Relaxed structures from a DFT study of P at the coincidence interface of Ir(111) with Ti-terminated TiN(111)

They can include metastable forms and reference structures, such as a clean host or a free molecule. Learned potentials proposed many of the starting structures, and made any amorphous part.

A periodic cell (Ir95N39PTi52), relaxed in r2SCAN with the first 42 atoms held:
187
Lattice="10.8748 0 0 -5.4374 9.4178 0 5.4374 -3.1393 22.7769" pbc="T T T"
N 8.325 -2.415 18.509
N 11.258 -1.698 18.538
N 14.237 -1.001 18.509
N 6.295 -0.256 18.518
N 9.211 0.513 18.538
N 12.149 1.181 18.538
N 10.056 3.412 18.509
N 2.066 4.091 18.518
N 7.945 5.579 18.518
N -0.002 6.277 18.484
N 4.222 1.892 18.575
N 7.121 2.71 18.575
N 4.963 4.812 18.575
Ti 12.946 -2.128 19.702
Ti 5.066 -1.48 19.694
Ti 7.995 -0.733 19.702
Ti 10.873 -0.001 19.678
Ti 2.955 0.66 19.691
Ti 5.984 1.402 19.691
Ti 8.822 2.229 19.691
Ti 11.678 2.857 19.702
Ti 3.658 3.531 19.691
Ti 6.664 4.481 19.691
Ti 9.62 5.127 19.694
Ti 1.621 5.767 19.694
Ti 4.53 6.526 19.691
Ir 9.544 -0.803 21.832
Ir 12.232 -0.751 21.832
Ir 10.843 1.551 21.832
Ir -0.002 6.277 21.841
Ir 4.015 -0.765 21.875
Ir 6.721 -0.771 21.879
Ir 8.104 1.493 21.891
Ir 2.676 1.65 21.891
Ir 9.526 3.86 21.875
Ir 1.407 3.979 21.879
Ir 8.178 6.206 21.879
Ir 2.766 6.319 21.875
Ir 5.526 6.272 21.891
Ir 5.365 1.597 22.014
Ir 6.806 3.848 22.014
Ir 4.136 3.97 22.014
Ir -0.014 1.565 1.382
Ir 2.711 1.575 1.369
Ir 5.469 1.577 1.367
Ir 8.171 1.562 1.367
Ir -1.395 3.927 1.409
Ir 1.328 3.903 1.402
Ir 4.073 3.907 1.368
Ir 6.789 3.949 1.367
Ir 2.748 6.248 1.406
Ir -2.713 6.331 1.41
Ir 0.008 6.284 1.444
Ir 5.451 6.297 1.371
Ir 1.408 8.618 1.399
Ir 4.105 8.627 1.38
Ir -4.069 8.665 1.382
Ir -1.33 8.676 1.406
Ir 1.368 0.806 3.595
Ir 4.095 0.813 3.599
Ir 6.813 0.793 3.597
Ir 9.523 0.787 3.594
Ir -0.004 3.141 3.605
Ir 2.729 3.147 3.602
Ir 5.45 3.148 3.594
Ir 8.154 3.144 3.598
Ir -1.356 5.509 3.611
Ir 1.378 5.492 3.61
Ir 4.099 5.492 3.599
Ir 6.803 5.506 3.602
Ir 2.748 7.847 3.6
Ir -2.702 7.883 3.604
Ir 0.023 7.868 3.609
Ir 5.457 7.86 3.591
Ir 2.74 0.019 5.817
Ir 5.474 0.023 5.815
Ir 8.191 0.018 5.813
Ir 10.896 0.016 5.822
Ir 1.377 2.356 5.823
Ir 4.097 2.361 5.829
Ir 6.819 2.376 5.818
Ir 9.533 2.373 5.817
Ir 0.013 4.718 5.806
Ir 2.732 4.699 5.819
Ir 5.451 4.724 5.813
Ir 8.164 4.739 5.802
Ir -1.342 7.092 5.802
Ir 1.39 7.073 5.805
Ir 4.098 7.073 5.819
Ir 6.81 7.093 5.808
Ir 6.864 -0.764 8.009
Ir 4.14 -0.737 8.018
Ir 12.271 -0.748 8.037
Ir 5.486 1.601 8.041
Ir 8.177 1.6 8.039
Ir 10.866 1.586 8.04
Ir 4.139 3.933 8.033
Ir 6.812 3.96 8.016
Ir 9.498 3.971 8.004
Ir 2.752 6.242 8.023
Ir 0.026 6.301 7.971
Ir 5.466 6.287 8.031
Ir 8.165 6.337 8.003
Ir 9.555 -0.787 8.051
Ir 2.772 1.598 8.088
Ir 1.375 3.901 8.069
P 2.41 2.991 10.134
Ir 1.33 5.486 10.21
Ir -1.342 5.597 10.177
Ir 0.096 7.849 10.2
Ir 6.902 0.796 10.316
Ir -0.128 3.163 10.297
Ir 5.513 3.154 10.312
Ir 8.141 3.244 10.319
Ir 4.087 5.481 10.276
Ir 6.817 5.576 10.303
Ir 2.78 7.779 10.299
Ir -2.65 7.962 10.308
Ir 1.368 0.849 10.37
Ir 4.21 0.789 10.355
Ir 9.546 0.756 10.359
Ir 5.483 7.869 10.376
Ti 3.761 3.628 12.327
Ti 4.877 -1.434 12.514
Ti 7.896 -0.666 12.499
Ti 10.852 -0.019 12.519
Ti 2.867 0.653 12.508
Ti 5.784 1.466 12.492
Ti 8.773 2.113 12.481
Ti 0.872 2.869 12.494
Ti 6.676 4.28 12.49
Ti 9.626 4.926 12.497
Ti 1.744 5.879 12.535
Ti 4.611 6.55 12.499
Ti 7.477 7.169 12.494
N 10.474 1.694 13.646
N 2.54 2.393 13.612
N 0.452 4.589 13.616
N 3.354 5.306 13.64
N 9.171 6.688 13.624
N 1.2 7.519 13.63
N 9.578 -1.191 13.652
N 12.514 -0.538 13.659
N 4.568 0.236 13.68
N 7.49 0.991 13.683
N 5.394 3.133 13.656
N 8.346 3.825 13.667
N 6.233 5.991 13.669
Ti 6.249 -0.238 14.847
Ti 4.166 1.927 14.841
Ti 2.101 4.089 14.819
Ti 4.984 4.806 14.834
Ti 7.923 5.526 14.847
Ti -0.016 6.264 14.824
Ti 11.266 -1.709 14.872
Ti 3.316 -0.994 14.869
Ti 9.187 0.493 14.869
Ti 12.13 1.188 14.863
Ti 7.101 2.656 14.861
Ti 10.04 3.367 14.852
Ti 2.914 7.018 14.864
N 12.946 -2.197 16.091
N 5.006 -1.461 16.08
N 7.932 -0.716 16.09
N 10.865 -0.006 16.092
N 2.925 0.708 16.093
N 5.844 1.452 16.107
N 8.778 2.182 16.097
N 11.721 2.891 16.08
N 3.754 3.609 16.095
N 6.669 4.338 16.105
N 9.613 5.061 16.077
N 1.665 5.787 16.072
N 4.575 6.508 16.095
Ti 6.681 -1.929 17.329
Ti 9.601 -1.202 17.319
Ti 12.539 -0.502 17.316
Ti 4.604 0.23 17.339
Ti 7.537 0.974 17.331
Ti 10.465 1.693 17.313
Ti 2.505 2.392 17.325
Ti 8.362 3.873 17.34
Ti 0.426 4.583 17.325
Ti 3.328 5.302 17.334
Ti 6.25 6.037 17.329
Ti 9.194 6.747 17.33
Ti 5.432 3.136 17.369

A periodic cell (Ir95N39PTi52), relaxed in r2SCAN with the first 42 atoms held:
187
Lattice="10.8748 0 0 -5.4374 9.4178 0 5.4374 -3.1393 22.7769" pbc="T T T"
N 8.325 -2.415 18.509
N 11.258 -1.698 18.538
N 14.237 -1.001 18.509
N 6.295 -0.256 18.518
N 9.211 0.513 18.538
N 12.149 1.181 18.538
N 10.056 3.412 18.509
N 2.066 4.091 18.518
N 7.945 5.579 18.518
N -0.002 6.277 18.484
N 4.222 1.892 18.575
N 7.121 2.71 18.575
N 4.963 4.812 18.575
Ti 12.946 -2.128 19.702
Ti 5.066 -1.48 19.694
Ti 7.995 -0.733 19.702
Ti 10.873 -0.001 19.678
Ti 2.955 0.66 19.691
Ti 5.984 1.402 19.691
Ti 8.822 2.229 19.691
Ti 11.678 2.857 19.702
Ti 3.658 3.531 19.691
Ti 6.664 4.481 19.691
Ti 9.62 5.127 19.694
Ti 1.621 5.767 19.694
Ti 4.53 6.526 19.691
Ir 9.544 -0.803 21.832
Ir 12.232 -0.751 21.832
Ir 10.843 1.551 21.832
Ir -0.002 6.277 21.841
Ir 4.015 -0.765 21.875
Ir 6.721 -0.771 21.879
Ir 8.104 1.493 21.891
Ir 2.676 1.65 21.891
Ir 9.526 3.86 21.875
Ir 1.407 3.979 21.879
Ir 8.178 6.206 21.879
Ir 2.766 6.319 21.875
Ir 5.526 6.272 21.891
Ir 5.365 1.597 22.014
Ir 6.806 3.848 22.014
Ir 4.136 3.97 22.014
Ir -0.029 1.558 1.377
Ir 2.697 1.569 1.362
Ir 5.455 1.571 1.365
Ir 8.157 1.558 1.361
Ir -1.418 3.92 1.408
Ir 1.322 3.894 1.405
Ir 4.06 3.904 1.36
Ir 6.775 3.947 1.361
Ir 2.737 6.244 1.403
Ir -2.73 6.327 1.397
Ir -0.004 6.29 1.446
Ir 5.439 6.293 1.367
Ir 1.396 8.614 1.395
Ir 4.092 8.621 1.379
Ir -4.084 8.659 1.378
Ir -1.345 8.67 1.399
Ir 1.343 0.796 3.587
Ir 4.074 0.804 3.589
Ir 6.787 0.787 3.589
Ir 9.499 0.78 3.589
Ir -0.033 3.135 3.596
Ir 2.699 3.142 3.583
Ir 5.426 3.139 3.585
Ir 8.134 3.14 3.59
Ir -1.382 5.497 3.605
Ir 1.354 5.483 3.607
Ir 4.082 5.485 3.596
Ir 6.785 5.499 3.594
Ir 2.728 7.839 3.598
Ir -2.727 7.874 3.597
Ir 0.001 7.851 3.599
Ir 5.439 7.853 3.591
Ir 2.722 0.015 5.813
Ir 5.436 0.015 5.797
Ir 8.145 0.013 5.807
Ir 10.862 0.008 5.816
Ir 1.342 2.349 5.799
Ir 4.068 2.345 5.798
Ir 6.767 2.351 5.8
Ir 9.489 2.363 5.812
Ir -0.021 4.705 5.801
Ir 2.707 4.688 5.805
Ir 5.414 4.695 5.814
Ir 8.128 4.722 5.806
Ir -1.372 7.081 5.789
Ir 1.356 7.064 5.79
Ir 4.069 7.064 5.813
Ir 6.774 7.078 5.811
Ir 6.84 -0.813 7.985
Ir 9.518 -0.79 8.043
Ir 12.236 -0.756 8.044
Ir 4.112 -0.75 7.982
Ir 2.686 1.58 8.017
Ir 8.114 1.581 8.026
Ir 10.841 1.578 8.043
Ir 1.33 3.898 7.999
Ir 4.067 3.884 8.013
Ir 6.772 3.956 8.016
Ir 9.466 3.957 8.007
Ir 2.722 6.242 8.011
Ir -0.011 6.29 7.959
Ir 5.422 6.267 8.04
Ir 8.131 6.338 8.008
P 5.684 1.818 8.523
Ir 0.054 7.858 10.149
Ir 4.154 0.815 10.226
Ir 1.294 5.474 10.169
Ir -1.377 5.593 10.171
Ir 2.673 3.12 10.306
Ir -0.089 3.165 10.285
Ir 8.14 3.244 10.331
Ir 4.018 5.462 10.313
Ir 6.781 5.589 10.341
Ir 2.75 7.789 10.305
Ir 5.464 7.89 10.342
Ir -2.664 7.965 10.303
Ir 1.335 0.822 10.363
Ir 6.888 0.756 10.364
Ir 9.527 0.766 10.361
Ir 5.443 3.228 10.419
Ti 4.906 -1.427 12.494
Ti 7.936 -0.677 12.519
Ti 10.881 -0.007 12.509
Ti 2.885 0.727 12.463
Ti 5.803 1.488 12.508
Ti 8.803 2.122 12.489
Ti 0.903 2.88 12.495
Ti 3.803 3.643 12.519
Ti 6.715 4.295 12.529
Ti 9.651 4.932 12.494
Ti 1.787 5.869 12.498
Ti 4.645 6.548 12.487
Ti 7.5 7.183 12.492
N 12.546 -0.515 13.643
N 0.476 4.596 13.613
N -1.681 6.702 13.614
N 1.223 7.514 13.612
N 9.608 -1.189 13.654
N 4.585 0.243 13.65
N 7.51 0.994 13.682
N 10.491 1.692 13.65
N 2.548 2.404 13.675
N 5.442 3.141 13.716
N 8.374 3.832 13.682
N 3.376 5.322 13.679
N 6.263 6.006 13.688
Ti 6.267 -0.239 14.848
Ti 0.005 6.272 14.811
Ti 11.282 -1.699 14.872
Ti 3.336 -0.979 14.851
Ti 9.209 0.497 14.875
Ti 12.146 1.196 14.866
Ti 4.189 1.919 14.863
Ti 7.115 2.66 14.872
Ti 10.056 3.372 14.856
Ti 2.103 4.103 14.852
Ti 5.015 4.824 14.87
Ti 7.953 5.542 14.852
Ti 2.931 7.013 14.858
N 12.96 -2.186 16.089
N 5.017 -1.456 16.073
N 7.942 -0.714 16.089
N 10.878 -0.002 16.094
N 2.935 0.706 16.098
N 5.859 1.448 16.114
N 8.794 2.182 16.103
N 11.728 2.893 16.089
N 3.767 3.612 16.114
N 6.69 4.345 16.118
N 9.628 5.068 16.078
N 1.672 5.796 16.076
N 4.588 6.519 16.103
Ti 6.686 -1.928 17.326
Ti 9.607 -1.2 17.318
Ti 12.547 -0.501 17.317
Ti 4.611 0.229 17.341
Ti 7.543 0.974 17.335
Ti 10.472 1.694 17.317
Ti 2.511 2.393 17.332
Ti 8.368 3.875 17.344
Ti 0.426 4.587 17.327
Ti 3.333 5.306 17.343
Ti 6.258 6.042 17.334
Ti 9.2 6.75 17.327
Ti 5.436 3.137 17.381

A periodic cell (Ir95N39PTi52), relaxed in r2SCAN with the first 42 atoms held:
187
Lattice="10.8748 0 0 -5.4374 9.4178 0 5.4374 -3.1393 22.7769" pbc="T T T"
N 8.325 -2.415 18.509
N 11.258 -1.698 18.538
N 14.237 -1.001 18.509
N 6.295 -0.256 18.518
N 9.211 0.513 18.538
N 12.149 1.181 18.538
N 10.056 3.412 18.509
N 2.066 4.091 18.518
N 7.945 5.579 18.518
N -0.002 6.277 18.484
N 4.222 1.892 18.575
N 7.121 2.71 18.575
N 4.963 4.812 18.575
Ti 12.946 -2.128 19.702
Ti 5.066 -1.48 19.694
Ti 7.995 -0.733 19.702
Ti 10.873 -0.001 19.678
Ti 2.955 0.66 19.691
Ti 5.984 1.402 19.691
Ti 8.822 2.229 19.691
Ti 11.678 2.857 19.702
Ti 3.658 3.531 19.691
Ti 6.664 4.481 19.691
Ti 9.62 5.127 19.694
Ti 1.621 5.767 19.694
Ti 4.53 6.526 19.691
Ir 9.544 -0.803 21.832
Ir 12.232 -0.751 21.832
Ir 10.843 1.551 21.832
Ir -0.002 6.277 21.841
Ir 4.015 -0.765 21.875
Ir 6.721 -0.771 21.879
Ir 8.104 1.493 21.891
Ir 2.676 1.65 21.891
Ir 9.526 3.86 21.875
Ir 1.407 3.979 21.879
Ir 8.178 6.206 21.879
Ir 2.766 6.319 21.875
Ir 5.526 6.272 21.891
Ir 5.365 1.597 22.014
Ir 6.806 3.848 22.014
Ir 4.136 3.97 22.014
Ir -0.025 1.561 1.375
Ir 2.703 1.573 1.366
Ir 5.459 1.573 1.368
Ir 8.159 1.56 1.367
Ir -1.407 3.927 1.406
Ir 1.32 3.903 1.4
Ir 4.065 3.905 1.368
Ir 6.78 3.947 1.367
Ir 2.738 6.243 1.407
Ir -2.725 6.326 1.4
Ir -0.002 6.282 1.446
Ir 5.441 6.292 1.369
Ir 1.394 8.616 1.402
Ir 4.09 8.621 1.384
Ir -4.08 8.659 1.375
Ir -1.34 8.673 1.406
Ir 1.351 0.799 3.588
Ir 4.079 0.805 3.601
Ir 6.798 0.786 3.599
Ir 9.507 0.782 3.592
Ir -0.024 3.119 3.579
Ir 2.712 3.144 3.598
Ir 5.434 3.145 3.591
Ir 8.138 3.14 3.601
Ir -1.375 5.502 3.606
Ir 1.357 5.486 3.611
Ir 4.084 5.49 3.601
Ir 6.794 5.504 3.598
Ir 2.738 7.842 3.593
Ir -2.733 7.883 3.581
Ir 0.003 7.861 3.613
Ir 5.443 7.853 3.592
Ir 2.717 0.006 5.808
Ir 5.455 0.022 5.82
Ir 8.166 0.008 5.811
Ir 10.872 0.01 5.819
Ir 1.351 2.351 5.808
Ir 4.08 2.354 5.824
Ir 6.801 2.372 5.823
Ir 9.514 2.365 5.809
Ir -0.007 4.696 5.809
Ir 2.723 4.697 5.818
Ir 5.427 4.718 5.824
Ir 8.127 4.725 5.812
Ir -1.375 7.089 5.819
Ir 4.07 7.073 5.81
Ir 6.784 7.085 5.81
Ir 1.359 7.068 5.851
P -0.111 6.211 7.643
Ir 9.531 -0.792 8.041
Ir 4.103 -0.718 8.02
Ir 6.853 -0.724 8.018
Ir 12.245 -0.75 8.044
Ir 2.734 1.577 8.045
Ir 5.463 1.597 8.043
Ir 8.154 1.603 8.044
Ir 10.849 1.586 8.043
Ir 1.367 3.874 8.014
Ir 4.078 3.908 8.043
Ir 6.776 3.953 8.042
Ir 9.472 3.956 8.02
Ir 2.758 6.247 8.012
Ir 5.419 6.278 8.043
Ir 8.103 6.323 8.018
Ir 1.261 5.514 10.111
Ir 0.05 7.801 10.133
Ir -1.342 5.594 10.197
Ir 4.14 0.798 10.32
Ir 6.857 0.791 10.332
Ir 9.515 0.771 10.348
Ir 2.67 3.115 10.329
Ir -0.078 3.186 10.293
Ir 8.129 3.219 10.317
Ir 4.026 5.455 10.317
Ir 6.764 5.565 10.33
Ir 2.727 7.785 10.279
Ir -2.66 7.923 10.293
Ir 1.329 0.818 10.358
Ir 5.437 3.155 10.357
Ir 5.464 7.882 10.354
Ti 1.796 5.849 12.446
Ti 4.899 -1.399 12.458
Ti 7.921 -0.671 12.498
Ti 10.874 -0.01 12.507
Ti 2.877 0.726 12.492
Ti 5.803 1.473 12.504
Ti 8.792 2.117 12.487
Ti 0.897 2.875 12.502
Ti 3.815 3.638 12.502
Ti 6.69 4.284 12.504
Ti 9.623 4.925 12.478
Ti 4.642 6.548 12.489
Ti 7.492 7.184 12.498
N 9.598 -1.191 13.646
N 12.536 -0.521 13.649
N 10.482 1.688 13.649
N 0.465 4.594 13.594
N -1.682 6.709 13.602
N 1.222 7.502 13.586
N 4.577 0.244 13.668
N 7.508 0.99 13.682
N 2.544 2.407 13.68
N 5.437 3.133 13.712
N 8.361 3.829 13.675
N 3.37 5.317 13.668
N 6.257 6 13.683
Ti 6.261 -0.245 14.839
Ti 2.1 4.106 14.843
Ti 7.946 5.537 14.847
Ti 0.003 6.271 14.783
Ti 2.923 7.012 14.846
Ti 11.277 -1.702 14.871
Ti 3.333 -0.983 14.853
Ti 9.201 0.493 14.87
Ti 12.139 1.192 14.872
Ti 4.187 1.92 14.866
Ti 7.11 2.658 14.865
Ti 10.05 3.368 14.854
Ti 5.011 4.823 14.865
N 12.958 -2.19 16.087
N 5.016 -1.461 16.068
N 7.938 -0.719 16.085
N 10.873 -0.005 16.094
N 2.933 0.705 16.1
N 5.857 1.445 16.113
N 8.791 2.181 16.101
N 11.724 2.894 16.086
N 3.764 3.614 16.113
N 6.687 4.344 16.114
N 9.626 5.068 16.071
N 1.667 5.796 16.068
N 4.583 6.517 16.099
Ti 6.684 -1.93 17.322
Ti 9.605 -1.202 17.316
Ti 12.546 -0.503 17.317
Ti 4.61 0.229 17.341
Ti 7.541 0.973 17.331
Ti 10.469 1.694 17.316
Ti 2.508 2.394 17.331
Ti 8.365 3.874 17.342
Ti 0.424 4.588 17.323
Ti 3.333 5.305 17.34
Ti 6.257 6.042 17.332
Ti 9.2 6.748 17.323
Ti 5.436 3.137 17.38

A periodic cell (Ir96N39PTi52), relaxed in r2SCAN with the first 42 atoms held:
188
Lattice="10.8748 0 0 -5.4374 9.4178 0 5.4374 -3.1393 22.7769" pbc="T T T"
N 8.325 -2.415 18.509
N 11.258 -1.698 18.538
N 14.237 -1.001 18.509
N 6.295 -0.256 18.518
N 9.211 0.513 18.538
N 12.149 1.181 18.538
N 10.056 3.412 18.509
N 2.066 4.091 18.518
N 7.945 5.579 18.518
N -0.002 6.277 18.484
N 4.222 1.892 18.575
N 7.121 2.71 18.575
N 4.963 4.812 18.575
Ti 12.946 -2.128 19.702
Ti 5.066 -1.48 19.694
Ti 7.995 -0.733 19.702
Ti 10.873 -0.001 19.678
Ti 2.955 0.66 19.691
Ti 5.984 1.402 19.691
Ti 8.822 2.229 19.691
Ti 11.678 2.857 19.702
Ti 3.658 3.531 19.691
Ti 6.664 4.481 19.691
Ti 9.62 5.127 19.694
Ti 1.621 5.767 19.694
Ti 4.53 6.526 19.691
Ir 9.544 -0.803 21.832
Ir 12.232 -0.751 21.832
Ir 10.843 1.551 21.832
Ir -0.002 6.277 21.841
Ir 4.015 -0.765 21.875
Ir 6.721 -0.771 21.879
Ir 8.104 1.493 21.891
Ir 2.676 1.65 21.891
Ir 9.526 3.86 21.875
Ir 1.407 3.979 21.879
Ir 8.178 6.206 21.879
Ir 2.766 6.319 21.875
Ir 5.526 6.272 21.891
Ir 5.365 1.597 22.014
Ir 6.806 3.848 22.014
Ir 4.136 3.97 22.014
Ir 8.149 1.55 1.349
Ir -0.036 1.553 1.362
Ir 2.687 1.564 1.353
Ir 5.448 1.564 1.351
Ir -1.415 3.92 1.386
Ir 1.31 3.895 1.379
Ir 4.053 3.896 1.351
Ir 6.77 3.939 1.351
Ir 2.73 6.229 1.385
Ir -2.735 6.321 1.388
Ir -0.011 6.269 1.424
Ir 5.432 6.285 1.357
Ir 1.387 8.602 1.384
Ir 4.086 8.61 1.365
Ir -4.092 8.651 1.367
Ir -1.354 8.663 1.391
Ir 1.332 0.783 3.571
Ir 4.055 0.79 3.568
Ir 6.776 0.767 3.56
Ir 9.495 0.763 3.555
Ir -0.035 3.122 3.566
Ir 2.687 3.128 3.569
Ir 5.411 3.135 3.562
Ir 8.123 3.13 3.563
Ir -1.393 5.491 3.587
Ir 1.339 5.47 3.596
Ir 4.067 5.477 3.576
Ir 6.773 5.49 3.572
Ir -0.019 7.842 3.582
Ir 2.717 7.814 3.571
Ir 5.425 7.839 3.575
Ir -2.743 7.861 3.584
Ir 8.13 -0.041 5.735
Ir 6.775 2.346 5.744
Ir 9.497 2.361 5.743
Ir 2.685 -0.006 5.787
Ir 5.431 -0.022 5.759
Ir 10.847 -0.014 5.795
Ir 1.327 2.332 5.787
Ir 4.039 2.359 5.756
Ir -0.03 4.684 5.772
Ir 2.685 4.683 5.789
Ir 5.392 4.696 5.786
Ir 8.12 4.708 5.774
Ir 1.34 7.036 5.771
Ir 4.051 7.045 5.794
Ir -1.395 7.059 5.775
Ir 6.754 7.066 5.79
Ir 8.293 1.447 7.858
Ir 5.297 1.498 7.884
Ir 6.755 4.028 7.947
Ir -0.042 6.25 7.941
Ir 9.501 -0.851 8.041
Ir 4.059 -0.791 7.97
Ir 6.802 -0.837 7.978
Ir 12.205 -0.776 8.029
Ir 2.682 1.565 8.025
Ir 10.859 1.565 8.031
Ir 1.309 3.874 8.003
Ir 4.021 3.905 8.004
Ir 9.47 3.938 7.974
Ir 2.686 6.223 8.005
Ir 5.387 6.265 8.031
Ir 8.098 6.307 7.991
P 6.843 2.21 9.273
Ir -0.032 7.772 10.111
Ir 1.243 5.441 10.177
Ir -1.421 5.569 10.17
Ir 4.06 0.764 10.272
Ir -0.132 3.134 10.3
Ir 3.964 5.439 10.297
Ir 6.704 5.613 10.35
Ir 2.709 7.731 10.323
Ir -2.72 7.923 10.291
Ir 5.397 7.897 10.348
Ir 1.274 0.816 10.363
Ir 9.44 0.761 10.4
Ir 2.648 3.098 10.35
Ir 5.311 3.236 10.54
Ir 6.728 0.473 10.603
Ir 8.156 3.371 10.571
Ti 4.932 -1.382 12.491
Ti 10.898 -0.003 12.52
Ti 2.884 0.746 12.493
Ti 0.91 2.897 12.506
Ti 9.669 4.972 12.543
Ti 1.796 5.879 12.501
Ti 4.657 6.547 12.488
Ti 7.507 7.186 12.504
Ti 7.991 -0.674 12.587
Ti 5.805 1.489 12.62
Ti 8.841 2.114 12.572
Ti 3.788 3.652 12.593
Ti 6.695 4.312 12.587
N 0.485 4.608 13.637
N -1.664 6.733 13.623
N 1.238 7.525 13.628
N 9.638 -1.196 13.683
N 12.553 -0.512 13.657
N 4.583 0.255 13.694
N 7.526 1.003 13.739
N 10.512 1.695 13.681
N 2.542 2.413 13.708
N 8.387 3.854 13.729
N 3.378 5.337 13.702
N 6.268 6.022 13.716
N 5.442 3.161 13.775
Ti 0.018 6.289 14.82
Ti 11.289 -1.696 14.88
Ti 3.344 -0.975 14.859
Ti 6.278 -0.237 14.882
Ti 9.221 0.497 14.914
Ti 12.153 1.204 14.881
Ti 4.188 1.931 14.907
Ti 7.13 2.677 14.918
Ti 10.069 3.386 14.883
Ti 2.099 4.114 14.87
Ti 5.018 4.837 14.901
Ti 7.964 5.558 14.871
Ti 2.944 7.009 14.88
N 12.967 -2.179 16.102
N 5.02 -1.454 16.088
N 7.95 -0.714 16.11
N 10.89 -0.002 16.111
N 2.938 0.707 16.115
N 5.863 1.454 16.139
N 8.805 2.188 16.125
N 11.733 2.897 16.104
N 3.766 3.621 16.136
N 6.695 4.357 16.138
N 9.635 5.077 16.091
N 1.675 5.803 16.089
N 4.594 6.527 16.121
Ti 6.689 -1.926 17.333
Ti 9.61 -1.198 17.328
Ti 12.551 -0.5 17.325
Ti 7.544 0.976 17.348
Ti 10.475 1.698 17.328
Ti 2.512 2.396 17.345
Ti 0.428 4.592 17.335
Ti 6.261 6.045 17.342
Ti 9.204 6.754 17.335
Ti 4.612 0.23 17.352
Ti 5.438 3.139 17.398
Ti 8.37 3.88 17.358
Ti 3.334 5.308 17.352
